Relaxed structures from a DFT study of interstitial Ti inside the layer in free-standing monolayer 2H-MoTe2

They can include metastable forms and reference structures, such as a clean host or a free molecule. Learned potentials proposed many of the starting structures, and made any amorphous part.

A slab (Mo36Te72Ti, charge +2), relaxed in HSE06:
109
Lattice="21.0747 0 0 -10.5374 18.2512 0 0 0 20" pbc="T T F"
Te -1.754 5.198 8.128
Te 1.763 5.256 8.101
Te -6.943 14.14 8.142
Te 8.574 17.091 8.063
Te -5.119 17.15 8.099
Te 5.118 17.156 8.095
Te 7.033 2.014 8.21
Te 10.545 2.033 8.2
Te 14.057 2.009 8.208
Te 0.007 2.179 8.152
Te 5.27 5.072 8.211
Te 8.785 5.063 8.218
Te 12.304 5.059 8.217
Te 15.819 5.052 8.215
Te -3.534 8.129 8.217
Te 3.539 8.146 8.216
Te 7.042 8.106 8.199
Te 10.542 8.105 8.214
Te 14.04 8.095 8.197
Te -0.009 8.173 8.216
Te -5.272 11.132 8.215
Te 5.267 11.14 8.208
Te 8.785 11.146 8.204
Te 12.294 11.148 8.214
Te -1.755 11.158 8.191
Te 1.746 11.157 8.2
Te 6.94 14.135 8.185
Te -3.482 14.159 8.219
Te -0.006 14.182 8.201
Te 3.472 14.161 8.212
Te -8.682 17.151 8.243
Te -1.725 17.232 8.21
Te 1.726 17.228 8.212
Te 3.461 2.005 8.305
Te 17.635 1.953 8.329
Te 10.535 14.232 8.267
Mo 10.537 0.016 10
Ti 19.732 0.523 10
Mo 1.504 0.892 10
Mo 8.787 3.022 10
Mo 12.3 3.021 10
Mo 15.794 3.025 10
Mo 5.306 3.055 10
Mo -1.676 3.33 10
Mo 1.675 3.45 10
Mo -3.489 6.091 10
Mo -0.006 6.129 10
Mo 3.504 6.105 10
Mo 7.019 6.091 10
Mo 10.543 6.076 10
Mo 14.064 6.082 10
Mo 5.304 9.126 10
Mo 8.777 9.124 10
Mo 12.305 9.118 10
Mo 15.773 9.112 10
Mo -1.775 9.162 10
Mo 1.766 9.152 10
Mo -3.499 12.135 10
Mo 3.498 12.141 10
Mo 10.532 12.146 10
Mo -7.02 12.185 10
Mo -0.01 12.162 10
Mo 7.021 12.156 10
Mo -8.597 15.085 10
Mo -5.257 15.187 10
Mo -1.739 15.202 10
Mo 1.73 15.194 10
Mo 5.225 15.194 10
Mo 8.612 15.164 10
Mo -6.713 18 10
Mo 6.737 17.985 10
Mo -3.5 18.221 10
Mo 3.497 18.217 10
Te 3.461 2.005 11.695
Te 17.635 1.953 11.671
Te 10.535 14.232 11.734
Te 7.033 2.014 11.791
Te 10.545 2.033 11.8
Te 14.057 2.009 11.792
Te 0.006 2.179 11.849
Te 5.269 5.072 11.789
Te 8.785 5.063 11.783
Te 12.304 5.059 11.784
Te 15.819 5.052 11.785
Te -3.534 8.129 11.784
Te 3.539 8.146 11.785
Te 7.042 8.106 11.802
Te 10.542 8.104 11.787
Te 14.04 8.095 11.804
Te -0.009 8.173 11.785
Te -5.272 11.132 11.786
Te 5.267 11.14 11.793
Te 8.785 11.146 11.797
Te 12.294 11.148 11.787
Te -1.755 11.158 11.809
Te 1.746 11.157 11.801
Te 6.94 14.135 11.816
Te -3.482 14.159 11.782
Te -0.006 14.182 11.799
Te 3.472 14.161 11.789
Te -8.682 17.151 11.758
Te -1.725 17.232 11.791
Te 1.726 17.228 11.789
Te -1.754 5.198 11.873
Te 1.762 5.256 11.9
Te -6.943 14.14 11.859
Te 8.574 17.091 11.937
Te -5.119 17.15 11.901
Te 5.118 17.156 11.905

A slab (Mo36Te72Ti, charge +1, net moment 1 μB), relaxed in HSE06:
109
Lattice="21.0747 0 0 -10.5374 18.2512 0 0 0 20" pbc="T T F"
Te 5.093 11.05 8.087
Te 12.464 11.062 8.089
Te 8.783 17.462 8.057
Te 3.525 2.046 8.21
Te 7.031 2.032 8.215
Te 10.533 2.034 8.204
Te 0.016 2.101 8.17
Te 14.036 2.05 8.213
Te 17.538 2.09 8.211
Te -1.762 5.083 8.216
Te 1.75 5.073 8.209
Te 5.269 5.065 8.199
Te 8.782 5.075 8.223
Te 12.293 5.066 8.205
Te 15.805 5.084 8.193
Te -3.504 8.108 8.207
Te -0.017 8.105 8.2
Te 3.474 8.073 8.22
Te 7.003 8.104 8.215
Te 10.558 8.108 8.213
Te 14.079 8.077 8.215
Te -5.216 11.143 8.215
Te -1.758 11.146 8.201
Te 1.694 11.141 8.213
Te -6.949 14.169 8.174
Te -3.488 14.204 8.213
Te -0.018 14.2 8.198
Te 3.47 14.182 8.226
Te 6.923 14.18 8.236
Te -5.25 17.24 8.21
Te -1.749 17.249 8.208
Te 1.749 17.243 8.222
Te -8.77 17.27 8.242
Te 5.26 17.285 8.207
Te 8.78 11.143 8.256
Te 10.643 14.201 8.266
Mo 3.547 0.026 10.001
Mo 10.532 0.017 10.001
Mo 14.05 0.024 10.001
Mo 0.018 0.147 10
Mo 17.535 0.079 10
Mo 8.786 3.042 10.001
Mo -1.742 3.051 10.001
Mo 1.751 3.05 10.001
Mo 5.273 3.057 10.001
Mo 12.276 3.05 10.001
Mo 15.787 3.091 10.001
Mo -0.004 6.094 10.001
Mo 3.511 6.05 10.001
Mo 7.003 6.084 10.001
Mo 10.557 6.093 10.001
Mo 14.058 6.06 10.001
Mo 17.548 6.089 10.001
Mo -5.248 9.115 10.001
Mo -1.755 9.122 10.001
Mo 1.717 9.111 10.001
Mo 5.224 9.119 10.001
Mo 8.783 9.065 10.001
Mo 12.337 9.125 10.001
Mo 6.628 11.968 10.001
Mo 10.93 11.972 10.001
Mo -6.987 12.148 10.001
Mo 3.471 12.107 10.001
Mo -3.481 12.171 10.001
Mo -0.037 12.178 10.001
Mo 8.774 13.261 10.001
Mo -8.601 15.206 10.001
Mo -5.255 15.202 10.001
Mo -1.745 15.224 10.001
Mo 1.717 15.197 10.001
Mo 5.182 15.283 10.001
Ti 8.683 15.722 10
Mo -3.505 18.249 10.001
Te 8.78 11.143 11.746
Te 10.643 14.201 11.736
Te 3.525 2.046 11.792
Te 7.031 2.032 11.787
Te 10.533 2.034 11.798
Te 14.036 2.05 11.788
Te 0.016 2.101 11.831
Te 17.538 2.09 11.791
Te -1.762 5.083 11.785
Te 1.75 5.073 11.793
Te 5.269 5.065 11.803
Te 8.782 5.075 11.779
Te 12.293 5.066 11.796
Te 15.805 5.084 11.809
Te -3.504 8.108 11.795
Te -0.017 8.105 11.802
Te 3.474 8.073 11.781
Te 7.003 8.104 11.786
Te 10.558 8.108 11.789
Te 14.079 8.077 11.786
Te -5.216 11.143 11.787
Te -1.758 11.146 11.801
Te 1.694 11.141 11.789
Te -6.949 14.169 11.827
Te -3.488 14.204 11.789
Te -0.018 14.2 11.803
Te 3.47 14.182 11.776
Te 6.923 14.18 11.765
Te -5.25 17.24 11.792
Te -1.748 17.249 11.794
Te 1.749 17.243 11.78
Te -8.77 17.27 11.759
Te 5.26 17.285 11.794
Te 5.093 11.05 11.914
Te 12.464 11.062 11.912
Te 8.783 17.461 11.943

A slab (Mo36Te72Ti, charge +1, net moment 1 μB), relaxed in HSE06:
109
Lattice="21.0747 0 0 -10.5374 18.2512 0 0 0 20" pbc="T T F"
Te -1.756 5.214 8.131
Te 1.764 5.269 8.104
Te 8.591 17.109 8.072
Te -5.112 17.156 8.104
Te 5.112 17.162 8.113
Te 7.032 2.018 8.213
Te 10.545 2.034 8.203
Te 14.055 2.013 8.214
Te 0.005 2.205 8.156
Te 5.268 5.076 8.211
Te 8.784 5.069 8.22
Te 12.304 5.066 8.219
Te 15.818 5.061 8.212
Te -3.536 8.14 8.218
Te 7.04 8.113 8.206
Te 10.542 8.108 8.208
Te 14.041 8.105 8.203
Te -0.009 8.18 8.211
Te 3.537 8.155 8.217
Te -5.268 11.141 8.203
Te 5.261 11.147 8.199
Te 8.778 11.147 8.206
Te -1.756 11.161 8.196
Te 1.747 11.162 8.202
Te 12.292 11.154 8.223
Te 6.952 14.15 8.209
Te -6.955 14.159 8.182
Te -3.477 14.157 8.213
Te -0.005 14.182 8.199
Te 3.468 14.162 8.208
Te 10.525 14.212 8.231
Te -8.678 17.162 8.24
Te -1.725 17.229 8.213
Te 1.72 17.224 8.209
Te 3.459 2.009 8.304
Te 17.63 1.967 8.329
Mo 10.537 0.013 10
Ti 19.757 0.547 10
Mo 1.5 0.904 10
Mo 8.788 3.027 10
Mo 12.295 3.029 10
Mo 15.798 3.039 10
Mo 5.301 3.06 10
Mo -1.686 3.346 10
Mo 1.684 3.46 10
Mo -3.496 6.106 10
Mo -0.002 6.148 10
Mo 3.508 6.117 10
Mo 7.015 6.092 10
Mo 10.543 6.086 10
Mo 14.067 6.087 10
Mo 5.296 9.142 10
Mo 8.788 9.123 10
Mo 12.295 9.116 10
Mo 15.778 9.133 10
Mo -1.771 9.162 10
Mo 1.76 9.155 10
Mo -3.505 12.138 10
Mo 3.5 12.144 10
Mo 7.005 12.139 10
Mo -7 12.167 10
Mo -0.008 12.168 10
Mo 10.518 12.167 10
Mo -8.688 15.091 10
Mo -5.215 15.2 10
Mo -1.737 15.193 10
Mo 1.726 15.191 10
Mo 5.198 15.198 10
Mo 8.678 15.158 10
Mo -6.717 18.007 10
Mo 6.76 17.998 10
Mo -3.493 18.225 10
Mo 3.475 18.216 10
Te 3.459 2.009 11.696
Te 17.631 1.966 11.67
Te 7.032 2.018 11.787
Te 10.545 2.034 11.797
Te 14.055 2.014 11.786
Te 0.005 2.204 11.844
Te 5.268 5.076 11.789
Te 8.784 5.069 11.78
Te 12.304 5.066 11.781
Te 15.818 5.061 11.788
Te -3.536 8.14 11.782
Te 7.04 8.113 11.794
Te 10.542 8.108 11.792
Te 14.041 8.105 11.797
Te -0.009 8.18 11.789
Te 3.537 8.155 11.783
Te -5.268 11.141 11.797
Te 5.261 11.147 11.801
Te 8.778 11.147 11.794
Te -1.756 11.161 11.804
Te 1.747 11.162 11.798
Te 12.291 11.154 11.777
Te 6.952 14.15 11.792
Te -6.955 14.159 11.818
Te -3.477 14.157 11.787
Te -0.005 14.182 11.802
Te 3.468 14.162 11.792
Te 10.525 14.213 11.769
Te -8.679 17.162 11.76
Te -1.725 17.228 11.787
Te 1.72 17.224 11.791
Te -1.756 5.214 11.87
Te 1.764 5.269 11.896
Te 8.591 17.109 11.928
Te -5.112 17.156 11.896
Te 5.112 17.162 11.887

A slab (Mo36Te72Ti, charge -1, net moment 1 μB), relaxed in HSE06:
109
Lattice="21.0747 0 0 -10.5374 18.2512 0 0 0 20" pbc="T T F"
Te 8.781 17.423 8.045
Te 5.064 11.054 8.091
Te 12.499 11.053 8.091
Te 0.016 2.069 8.215
Te 3.523 2.051 8.205
Te 7.031 2.052 8.214
Te 10.531 2.051 8.214
Te 14.039 2.051 8.205
Te 17.547 2.069 8.215
Te -1.756 5.071 8.202
Te 1.742 5.071 8.204
Te 5.261 5.077 8.21
Te 8.781 5.11 8.221
Te 12.302 5.077 8.21
Te 15.821 5.071 8.204
Te -3.485 8.095 8.201
Te -0.027 8.095 8.201
Te 3.435 8.066 8.194
Te 6.967 8.142 8.239
Te 10.596 8.142 8.238
Te 14.128 8.066 8.194
Te -5.199 11.138 8.224
Te -1.756 11.144 8.198
Te 1.687 11.138 8.224
Te 8.781 11.161 8.245
Te -6.965 14.187 8.209
Te -3.486 14.204 8.203
Te -0.026 14.204 8.203
Te 3.453 14.187 8.209
Te -8.775 17.28 8.215
Te -5.261 17.25 8.229
Te -1.756 17.259 8.211
Te 1.749 17.25 8.229
Te 5.262 17.28 8.214
Te 6.911 14.175 8.267
Te 10.652 14.174 8.267
Mo 3.511 0.039 10
Mo 7.036 0.024 10
Mo 10.526 0.024 10
Mo 14.052 0.039 10
Mo 0.007 0.056 10
Mo 17.555 0.055 10
Mo -1.756 3.067 9.999
Mo 1.774 3.069 9.999
Mo 5.27 3.056 10
Mo 8.781 3.073 10
Mo 12.293 3.056 10
Mo 15.788 3.069 9.999
Mo -3.498 6.08 9.999
Mo -0.014 6.081 10
Mo 3.487 6.068 10
Mo 6.996 6.096 10
Mo 10.567 6.096 10
Mo 14.076 6.068 10
Mo -5.217 9.088 10
Mo -1.756 9.12 9.999
Mo 1.705 9.088 10
Mo 5.109 9.134 10
Mo 8.783 9.084 10
Mo 12.453 9.133 10
Mo 6.616 11.942 10
Mo 10.947 11.941 10
Mo -6.97 12.134 10
Mo 3.458 12.135 10
Mo -3.464 12.178 9.999
Mo -0.048 12.178 10
Mo 8.782 13.243 10
Mo -5.226 15.196 10
Mo -1.756 15.228 10
Mo 1.714 15.196 10
Mo -8.65 15.277 10
Mo 5.138 15.278 10
Ti 8.782 15.695 10
Te 6.911 14.175 11.732
Te 10.652 14.175 11.733
Te 0.016 2.069 11.784
Te 3.523 2.051 11.794
Te 7.031 2.052 11.786
Te 10.531 2.051 11.786
Te 14.039 2.051 11.795
Te 17.547 2.069 11.784
Te -1.756 5.071 11.797
Te 1.742 5.071 11.795
Te 5.261 5.077 11.79
Te 8.781 5.11 11.778
Te 12.302 5.077 11.789
Te 15.821 5.071 11.795
Te -3.485 8.095 11.798
Te -0.027 8.095 11.798
Te 3.435 8.066 11.806
Te 6.967 8.142 11.76
Te 10.596 8.142 11.761
Te 14.128 8.066 11.805
Te -5.198 11.138 11.775
Te -1.756 11.144 11.801
Te 1.687 11.138 11.775
Te 8.782 11.161 11.754
Te -6.965 14.187 11.79
Te -3.486 14.203 11.796
Te -0.026 14.204 11.796
Te 3.453 14.187 11.79
Te -8.775 17.28 11.785
Te -5.261 17.25 11.771
Te -1.756 17.258 11.789
Te 1.749 17.25 11.771
Te 5.263 17.28 11.785
Te 5.064 11.054 11.909
Te 12.499 11.053 11.909
Te 8.781 17.424 11.955

A slab (Mo36Te72Ti, charge +2), relaxed in rev-vdW-DF2:
109
Lattice="21.2289 0 0 -10.6145 18.3848 0 0 0 20" pbc="T T F"
Te 8.807 17.596 7.987
Te 0.01 2.188 8.084
Te 12.556 11.124 8.065
Te 5.194 11.166 8.071
Te -6.964 14.227 8.108
Te 10.765 14.215 8.123
Te 3.485 14.275 8.146
Te 3.511 2.029 8.187
Te 7.06 2.032 8.196
Te 10.604 2.041 8.183
Te 14.143 2.048 8.177
Te 17.687 2.11 8.221
Te 1.776 5.131 8.198
Te 5.31 5.091 8.177
Te 8.842 5.104 8.197
Te 12.378 5.09 8.183
Te 15.924 5.113 8.171
Te -1.77 5.156 8.181
Te 14.179 8.122 8.193
Te -3.519 8.173 8.186
Te 0.006 8.186 8.175
Te 3.534 8.153 8.191
Te 7.072 8.171 8.188
Te 10.628 8.165 8.184
Te -5.243 11.208 8.191
Te -1.754 11.233 8.17
Te 1.744 11.238 8.202
Te -3.51 14.307 8.199
Te -0.008 14.311 8.181
Te 7.017 14.317 8.231
Te -5.343 17.355 8.193
Te -1.78 17.377 8.178
Te 1.768 17.369 8.204
Te 5.318 17.362 8.204
Te 8.871 11.284 8.287
Te -8.974 17.311 8.3
Mo 10.596 0.007 10
Mo 14.166 0.024 10
Mo 17.727 0.037 10
Mo -0.113 0.317 10
Mo -1.716 3.125 10
Mo 1.744 3.071 10
Mo 5.281 3.059 10
Mo 8.839 3.056 10
Mo 12.376 3.056 10
Mo 15.887 3.097 10
Mo 3.561 6.119 10
Mo 7.059 6.127 10
Mo 10.628 6.131 10
Mo 14.158 6.091 10
Mo 17.681 6.136 10
Mo -0.004 6.164 10
Mo 8.855 9.148 10
Mo -5.289 9.172 10
Mo -1.751 9.205 10
Mo 1.766 9.185 10
Mo 5.296 9.213 10
Mo 12.415 9.185 10
Mo 6.726 12.139 10
Mo 11.045 12.104 10
Mo -7.033 12.235 10
Mo -3.496 12.25 10
Mo -0.026 12.273 10
Mo 3.548 12.257 10
Mo 8.907 13.552 10
Mo -8.643 15.107 10
Mo -5.323 15.293 10
Mo -1.753 15.349 10
Mo 1.77 15.299 10
Mo 5.163 15.308 10
Ti 9.769 16.166 10
Mo -7.117 18.379 10
Mo -3.559 18.364 10
Te 8.871 11.284 11.714
Te -8.974 17.311 11.701
Te 3.511 2.029 11.814
Te 7.06 2.032 11.805
Te 10.604 2.041 11.818
Te 14.143 2.048 11.824
Te 17.687 2.11 11.78
Te 1.776 5.131 11.803
Te 5.31 5.091 11.823
Te 8.842 5.104 11.804
Te 12.378 5.09 11.817
Te 15.924 5.113 11.83
Te -1.77 5.156 11.82
Te 14.179 8.122 11.807
Te -3.519 8.173 11.814
Te 0.006 8.186 11.825
Te 3.534 8.153 11.809
Te 7.072 8.171 11.812
Te 10.628 8.165 11.817
Te -5.243 11.208 11.81
Te -1.754 11.233 11.83
Te 1.744 11.238 11.798
Te -3.51 14.307 11.802
Te -0.008 14.311 11.819
Te 7.016 14.317 11.769
Te -5.343 17.355 11.808
Te -1.78 17.377 11.823
Te 1.768 17.369 11.796
Te 5.318 17.362 11.796
Te 0.01 2.188 11.916
Te 12.556 11.124 11.936
Te 5.194 11.166 11.929
Te -6.964 14.227 11.892
Te 10.765 14.215 11.878
Te 3.485 14.275 11.854
Te 8.807 17.596 12.013

A slab (Mo36Te72Ti, charge +1, net moment 1 μB), relaxed in rev-vdW-DF2:
109
Lattice="21.2289 0 0 -10.6145 18.3848 0 0 0 20" pbc="T T F"
Te 8.845 17.562 7.982
Te 5.151 11.144 8.063
Te 12.539 11.145 8.063
Te 7.082 2.048 8.184
Te 10.608 2.048 8.184
Te 0.019 2.083 8.198
Te 3.552 2.059 8.184
Te 14.138 2.058 8.184
Te 17.671 2.083 8.198
Te -1.77 5.118 8.184
Te 1.763 5.113 8.177
Te 5.306 5.101 8.184
Te 8.845 5.113 8.199
Te 12.384 5.101 8.184
Te 15.927 5.113 8.177
Te 3.507 8.139 8.195
Te 14.183 8.139 8.195
Te -3.528 8.167 8.184
Te -0.011 8.167 8.184
Te 7.055 8.169 8.19
Te 10.635 8.169 8.19
Te -5.258 11.231 8.193
Te -1.77 11.232 8.18
Te 1.719 11.23 8.192
Te -7.033 14.289 8.19
Te -3.52 14.307 8.18
Te -0.019 14.307 8.18
Te 3.494 14.289 8.19
Te 6.986 14.3 8.206
Te 10.703 14.302 8.208
Te -8.838 17.4 8.189
Te -5.3 17.371 8.198
Te -1.769 17.374 8.187
Te 1.761 17.371 8.198
Te 5.299 17.4 8.19
Te 8.845 11.237 8.254
Mo -0.007 0.029 10
Mo 3.538 0.025 10
Mo 7.084 0.012 10
Mo 10.607 0.012 10
Mo 14.152 0.024 10
Mo 17.698 0.03 10
Mo -1.77 3.089 10
Mo 1.794 3.094 10
Mo 5.319 3.068 10
Mo 8.845 3.066 10
Mo 12.371 3.068 10
Mo 15.896 3.094 10
Mo -3.539 6.131 10
Mo 0 6.131 10
Mo 3.529 6.105 10
Mo 7.059 6.135 10
Mo 10.631 6.135 10
Mo 14.16 6.105 10
Mo 8.845 9.14 10
Mo -5.285 9.185 10.001
Mo -1.77 9.194 10.001
Mo 1.746 9.185 10
Mo 5.268 9.198 10
Mo 12.422 9.198 10
Mo 6.688 12.08 10
Mo 11.002 12.081 10
Mo -7.053 12.222 10
Mo 3.513 12.221 10
Mo -3.509 12.269 10.001
Mo -0.03 12.269 10
Mo 8.845 13.421 10
Mo -5.279 15.311 10
Mo -1.769 15.33 10
Mo 1.74 15.312 10
Mo -8.756 15.375 10
Mo 5.218 15.374 10
Ti 8.842 15.913 10
Te 8.845 11.237 11.747
Te 7.082 2.048 11.816
Te 10.608 2.048 11.816
Te 0.019 2.083 11.802
Te 3.552 2.058 11.817
Te 14.138 2.058 11.817
Te 17.671 2.083 11.803
Te -1.77 5.118 11.816
Te 1.763 5.113 11.824
Te 5.306 5.101 11.817
Te 8.845 5.113 11.802
Te 12.384 5.101 11.817
Te 15.927 5.113 11.823
Te 3.507 8.139 11.806
Te 14.182 8.139 11.806
Te -3.528 8.167 11.817
Te -0.011 8.167 11.817
Te 7.055 8.169 11.81
Te 10.635 8.169 11.811
Te -5.258 11.231 11.808
Te -1.77 11.232 11.821
Te 1.719 11.23 11.808
Te -7.033 14.289 11.811
Te -3.52 14.307 11.821
Te -0.019 14.307 11.821
Te 3.494 14.289 11.81
Te 6.986 14.3 11.794
Te 10.703 14.302 11.793
Te -8.838 17.401 11.811
Te -5.3 17.371 11.803
Te -1.769 17.374 11.814
Te 1.761 17.371 11.803
Te 5.3 17.4 11.811
Te 5.151 11.144 11.937
Te 12.538 11.145 11.938
Te 8.845 17.561 12.018

A slab (Mo36Te72Ti), relaxed in rev-vdW-DF2:
109
Lattice="21.2289 0 0 -10.6145 18.3848 0 0 0 20" pbc="T T F"
Te 8.848 17.559 8.016
Te 5.142 11.142 8.062
Te 12.553 11.142 8.062
Te 7.083 2.046 8.187
Te 10.612 2.046 8.186
Te 0.019 2.091 8.193
Te 3.553 2.061 8.188
Te 14.142 2.061 8.188
Te 17.676 2.091 8.194
Te -1.767 5.121 8.186
Te 1.765 5.116 8.177
Te 5.308 5.104 8.184
Te 8.848 5.113 8.201
Te 12.387 5.104 8.185
Te 15.93 5.116 8.177
Te 3.505 8.139 8.197
Te 14.189 8.14 8.197
Te -3.523 8.165 8.182
Te -0.011 8.165 8.182
Te 7.057 8.171 8.193
Te 10.638 8.17 8.192
Te -5.246 11.224 8.187
Te -1.767 11.228 8.182
Te 1.712 11.224 8.187
Te 8.848 11.231 8.237
Te -7.033 14.281 8.201
Te -3.517 14.302 8.179
Te -0.017 14.302 8.178
Te 3.499 14.282 8.2
Te 6.988 14.311 8.231
Te 10.707 14.312 8.23
Te -8.838 17.411 8.186
Te -5.3 17.366 8.2
Te -1.767 17.369 8.191
Te 1.767 17.366 8.2
Te 5.304 17.411 8.185
Mo 3.542 0.026 10
Mo 7.083 0.009 10
Mo 10.612 0.01 10
Mo 14.154 0.026 10
Mo 0.01 0.056 10
Mo 17.685 0.055 10
Mo -1.767 3.093 10
Mo 1.79 3.1 10
Mo 5.322 3.072 10
Mo 8.848 3.064 10
Mo 12.373 3.072 10
Mo 15.904 3.1 10
Mo -3.536 6.133 10
Mo 0.002 6.134 10
Mo 3.53 6.105 10
Mo 7.06 6.135 10
Mo 10.635 6.135 10
Mo 14.166 6.105 10
Mo 8.848 9.139 10
Mo -5.272 9.185 10
Mo -1.767 9.189 10
Mo 1.738 9.184 10
Mo 5.265 9.194 10
Mo 12.429 9.194 10
Mo 6.68 12.065 10
Mo 11.017 12.067 10
Mo -7.031 12.193 10
Mo 3.498 12.193 10
Mo -3.506 12.265 10
Mo -0.029 12.265 10
Mo 8.848 13.362 10
Mo -5.267 15.306 10
Mo -1.767 15.321 10
Mo 1.733 15.305 10
Mo -8.744 15.397 10
Mo 5.21 15.397 10
Ti 8.848 15.84 10
Te 7.083 2.046 11.814
Te 10.612 2.046 11.814
Te 0.019 2.091 11.807
Te 3.553 2.061 11.812
Te 14.142 2.061 11.812
Te 17.676 2.091 11.807
Te -1.767 5.12 11.815
Te 1.765 5.115 11.823
Te 5.308 5.104 11.816
Te 8.848 5.113 11.8
Te 12.387 5.104 11.816
Te 15.93 5.115 11.824
Te 3.505 8.139 11.804
Te 14.189 8.14 11.804
Te -3.523 8.165 11.818
Te -0.011 8.165 11.819
Te 7.057 8.171 11.808
Te 10.638 8.17 11.809
Te -5.246 11.223 11.814
Te -1.767 11.228 11.819
Te 1.712 11.224 11.814
Te 8.848 11.231 11.764
Te -7.033 14.282 11.8
Te -3.517 14.302 11.822
Te -0.017 14.302 11.822
Te 3.499 14.282 11.8
Te 6.988 14.311 11.769
Te 10.706 14.312 11.771
Te -8.838 17.412 11.815
Te -5.3 17.366 11.801
Te -1.767 17.369 11.809
Te 1.767 17.366 11.8
Te 5.304 17.411 11.815
Te 5.142 11.142 11.939
Te 12.553 11.142 11.939
Te 8.848 17.559 11.984

A slab (Mo36Te72Ti, charge -1, net moment 1 μB), relaxed in rev-vdW-DF2:
109
Lattice="21.2289 0 0 -10.6145 18.3848 0 0 0 20" pbc="T T F"
Te -1.767 5.272 8.108
Te 1.786 5.328 8.091
Te -5.165 17.278 8.079
Te 5.162 17.279 8.085
Te 8.728 17.253 8.102
Te 7.07 2.031 8.194
Te 10.619 2.044 8.183
Te 14.169 2.024 8.197
Te 0.012 2.281 8.15
Te 5.295 5.112 8.194
Te 8.847 5.102 8.202
Te 12.4 5.099 8.201
Te 15.95 5.097 8.194
Te -3.556 8.214 8.192
Te 3.56 8.234 8.191
Te 7.085 8.174 8.192
Te 10.621 8.167 8.186
Te 14.153 8.166 8.191
Te -0.007 8.257 8.187
Te -5.304 11.233 8.174
Te 5.298 11.24 8.172
Te 8.839 11.23 8.196
Te 12.386 11.238 8.207
Te -1.768 11.251 8.177
Te 1.758 11.254 8.181
Te -7.029 14.285 8.201
Te -3.499 14.258 8.181
Te -0.006 14.29 8.174
Te 3.49 14.263 8.178
Te 7.023 14.277 8.217
Te 10.596 14.281 8.16
Te -8.808 17.282 8.225
Te 1.738 17.347 8.194
Te -1.747 17.35 8.198
Te 3.474 1.996 8.288
Te 17.763 1.958 8.31
Mo 10.611 0.009 10
Ti 19.863 0.69 10
Mo 1.491 0.899 10
Mo 8.848 3.045 10
Mo 12.385 3.045 10
Mo 5.322 3.074 10
Mo 15.926 3.059 10
Mo -1.739 3.391 10
Mo 1.737 3.489 10
Mo 7.063 6.131 10
Mo 10.623 6.129 10
Mo 14.179 6.126 10
Mo -3.519 6.179 10
Mo 0.009 6.229 10
Mo 3.54 6.195 10
Mo -5.32 9.216 10
Mo -1.781 9.239 10
Mo 1.771 9.237 10
Mo 5.325 9.224 10
Mo 8.856 9.181 10
Mo 12.383 9.179 10
Mo -7.036 12.243 10
Mo -3.532 12.234 10
Mo 3.525 12.238 10
Mo 7.04 12.223 10
Mo -0.008 12.266 10
Mo 10.601 12.265 10
Mo 8.84 15.238 10
Mo 12.371 15.189 10
Mo -5.211 15.321 10
Mo -1.753 15.292 10
Mo 1.739 15.292 10
Mo 5.2 15.316 10
Mo -6.793 18.105 10
Mo 6.812 18.103 10
Mo 3.513 18.342 10
Mo -3.533 18.357 10
Te 3.474 1.996 11.712
Te 17.763 1.958 11.69
Te 7.07 2.031 11.807
Te 10.619 2.044 11.818
Te 14.169 2.024 11.803
Te 0.012 2.281 11.85
Te 5.295 5.112 11.807
Te 8.847 5.102 11.798
Te 12.4 5.099 11.799
Te 15.95 5.097 11.806
Te -3.556 8.213 11.808
Te 3.56 8.234 11.809
Te 7.085 8.173 11.808
Te 10.621 8.167 11.815
Te 14.153 8.166 11.809
Te -0.007 8.257 11.814
Te -5.304 11.233 11.827
Te 5.298 11.24 11.828
Te 8.84 11.23 11.804
Te 12.386 11.238 11.793
Te -1.768 11.251 11.823
Te 1.758 11.254 11.819
Te -7.029 14.285 11.799
Te -3.499 14.258 11.82
Te -0.006 14.29 11.826
Te 3.49 14.263 11.822
Te 7.023 14.277 11.783
Te 10.596 14.282 11.84
Te -8.808 17.282 11.775
Te 1.738 17.347 11.807
Te -1.747 17.35 11.802
Te -1.767 5.272 11.892
Te 1.786 5.327 11.909
Te -5.165 17.278 11.921
Te 5.162 17.279 11.915
Te 8.728 17.253 11.898
